Relaxed structures: MgTiO3

In MgTiO3, one Ti atom in 8 was replaced by Mo or Pb. All runs used one cell of 40 atoms, in which the atoms and the lattice relaxed.

MgTiO3 (R3c), relaxed in vdW-DF3-opt2 (Quantum ESPRESSO):
{"group": "R3c", "cell": {"a": 5.088, "c": 13.773}, "sites": [["Mg", "6a", 0, 0, 0.4997], ["O", "18b", 0.0132, 0.3762, 0.0589], ["Ti", "6a", 0, 0, 0.2853]]}

Mo substituting for Ti in MgTiO3 (R3c), 1 in 8, spin-polarized, relaxed in HSE06 (VASP):
{"group": "R3", "cell": {"a": 10.14, "c": 13.752}, "sites": [["Mg", "3a", 0, 0, 0.5012], ["Mg", "3a", 0, 0, 0.9957], ["Mg", "9b", 0.0019, 0.5008, 0.5007], ["Mg", "9b", 0.1668, 0.335, 0.3343], ["Mo", "3a", 0, 0, 0.2059], ["O", "9b", 0.0052, 0.8178, 0.9409], ["O", "9b", 0.0062, 0.1884, 0.4416], ["O", "9b", 0.0063, 0.318, 0.9408], ["O", "9b", 0.0064, 0.6882, 0.4425], ["O", "9b", 0.0143, 0.1606, 0.1064], ["O", "9b", 0.0162, 0.8561, 0.6084], ["O", "9b", 0.1728, 0.0223, 0.7747], ["O", "9b", 0.1773, 0.6889, 0.9449], ["Ti", "3a", 0, 0, 0.7147], ["Ti", "9b", 0.0004, 0.5, 0.215], ["Ti", "9b", 0.1668, 0.8283, 0.0464]]}

Mo substituting for Ti in MgTiO3 (R3c), 1 in 8, spin-polarized, relaxed in PBEsol (VASP):
{"group": "R3", "cell": {"a": 10.159, "c": 13.722}, "sites": [["Mg", "3a", 0, 0, 0.5003], ["Mg", "3a", 0, 0, 0.9959], ["Mg", "9b", 0.0028, 0.5013, 0.5004], ["Mg", "9b", 0.1667, 0.3349, 0.3343], ["Mo", "3a", 0, 0, 0.2055], ["O", "9b", 0.0059, 0.8179, 0.9413], ["O", "9b", 0.0067, 0.318, 0.9413], ["O", "9b", 0.0069, 0.6881, 0.4423], ["O", "9b", 0.0078, 0.189, 0.4415], ["O", "9b", 0.0146, 0.1606, 0.1079], ["O", "9b", 0.0154, 0.8559, 0.6085], ["O", "9b", 0.1732, 0.0226, 0.7749], ["O", "9b", 0.1766, 0.1545, 0.277], ["Ti", "3a", 0, 0, 0.7144], ["Ti", "9b", 0.001, 0.5004, 0.2147], ["Ti", "9b", 0.1669, 0.8291, 0.0462]]}

Mo substituting for Ti in MgTiO3 (R3c), 1 in 8, spin-polarized, relaxed in r2SCAN (VASP):
{"group": "R3", "cell": {"a": 10.156, "c": 13.779}, "sites": [["Mg", "3a", 0, 0, 0.5017], ["Mg", "3a", 0, 0, 0.9965], ["Mg", "9b", 0.002, 0.5008, 0.5012], ["Mg", "9b", 0.1668, 0.3352, 0.3351], ["Mo", "3a", 0, 0, 0.2065], ["O", "9b", 0.0061, 0.8192, 0.9408], ["O", "9b", 0.0071, 0.3197, 0.9407], ["O", "9b", 0.0072, 0.6874, 0.4423], ["O", "9b", 0.0072, 0.1877, 0.4414], ["O", "9b", 0.0127, 0.1599, 0.1063], ["O", "9b", 0.0145, 0.8551, 0.6083], ["O", "9b", 0.1735, 0.0214, 0.7746], ["O", "9b", 0.1761, 0.6877, 0.9443], ["Ti", "3a", 0, 0, 0.7145], ["Ti", "9b", 0.0005, 0.5001, 0.2147], ["Ti", "9b", 0.1668, 0.8287, 0.0463]]}

Pb substituting for Ti in MgTiO3 (R3c), 1 in 8, relaxed in HSE06 (VASP):
{"group": "R3", "cell": {"a": 10.198, "c": 13.826}, "sites": [["Mg", "3a", 0, 0, 0.5024], ["Mg", "3a", 0, 0, 0.9979], ["Mg", "9b", 0.0068, 0.5044, 0.5008], ["Mg", "9b", 0.169, 0.3387, 0.3355], ["O", "9b", 0.0018, 0.8184, 0.9406], ["O", "9b", 0.0057, 0.1861, 0.4397], ["O", "9b", 0.006, 0.6888, 0.4432], ["O", "9b", 0.0072, 0.3201, 0.9393], ["O", "9b", 0.0097, 0.1631, 0.103], ["O", "9b", 0.0187, 0.8582, 0.609], ["O", "9b", 0.1621, 0.6887, 0.9437], ["O", "9b", 0.1727, 0.0237, 0.7744], ["Pb", "3a", 0, 0, 0.2125], ["Ti", "3a", 0, 0, 0.7147], ["Ti", "9b", 0.166, 0.3337, 0.5494], ["Ti", "9b", 0.1665, 0.8284, 0.048]]}

Pb substituting for Ti in MgTiO3 (R3c), 1 in 8, relaxed in PBEsol (VASP):
{"group": "R3", "cell": {"a": 10.219, "c": 13.825}, "sites": [["Mg", "3a", 0, 0, 0.5024], ["Mg", "3a", 0, 0, 0.998], ["Mg", "9b", 0.0072, 0.5047, 0.5006], ["Mg", "9b", 0.1689, 0.3391, 0.3355], ["O", "9b", 0.0022, 0.8186, 0.9409], ["O", "9b", 0.0062, 0.1862, 0.4398], ["O", "9b", 0.0066, 0.6893, 0.4434], ["O", "9b", 0.0077, 0.3205, 0.9394], ["O", "9b", 0.0085, 0.1629, 0.1023], ["O", "9b", 0.0186, 0.8586, 0.6093], ["O", "9b", 0.1596, 0.6884, 0.9431], ["O", "9b", 0.1731, 0.024, 0.7747], ["Pb", "3a", 0, 0, 0.2134], ["Ti", "3a", 0, 0, 0.7147], ["Ti", "9b", 0.1659, 0.3336, 0.5493], ["Ti", "9b", 0.1665, 0.8284, 0.0481]]}

Pb substituting for Ti in MgTiO3 (R3c), 1 in 8, relaxed in r2SCAN (VASP):
{"group": "R3", "cell": {"a": 10.216, "c": 13.85}, "sites": [["Mg", "3a", 0, 0, 0.5028], ["Mg", "3a", 0, 0, 0.9987], ["Mg", "9b", 0.0069, 0.5045, 0.5013], ["Mg", "9b", 0.1689, 0.3389, 0.3362], ["O", "9b", 0.0027, 0.82, 0.9406], ["O", "9b", 0.0065, 0.1854, 0.4395], ["O", "9b", 0.0069, 0.6881, 0.4431], ["O", "9b", 0.008, 0.1626, 0.1026], ["O", "9b", 0.008, 0.3217, 0.9392], ["O", "9b", 0.0172, 0.8574, 0.6089], ["O", "9b", 0.1594, 0.6876, 0.9432], ["O", "9b", 0.1734, 0.0228, 0.7744], ["Pb", "3a", 0, 0, 0.2136], ["Ti", "3a", 0, 0, 0.7144], ["Ti", "9b", 0.166, 0.3336, 0.5491], ["Ti", "9b", 0.1663, 0.8287, 0.0479]]}

Pb substituting for Ti in MgTiO3 (R3c), 1 in 8, relaxed in vdW-DF3-opt2 (Quantum ESPRESSO):
{"group": "R3", "cell": {"a": 10.259, "c": 13.899}, "sites": [["Mg", "3a", 0, 0, 0.5024], ["Mg", "3a", 0, 0, 0.9984], ["Mg", "9b", 0.007, 0.5045, 0.5007], ["Mg", "9b", 0.1688, 0.3392, 0.3356], ["O", "9b", 0.002, 0.8191, 0.9407], ["O", "9b", 0.006, 0.1855, 0.4395], ["O", "9b", 0.0065, 0.6885, 0.4432], ["O", "9b", 0.0075, 0.3209, 0.9392], ["O", "9b", 0.0084, 0.1632, 0.1024], ["O", "9b", 0.0181, 0.8579, 0.609], ["O", "9b", 0.1589, 0.688, 0.943], ["O", "9b", 0.1729, 0.0232, 0.7744], ["Pb", "3a", 0, 0, 0.214], ["Ti", "3a", 0, 0, 0.715], ["Ti", "9b", 0.166, 0.3336, 0.5496], ["Ti", "9b", 0.1663, 0.8283, 0.0485]]}
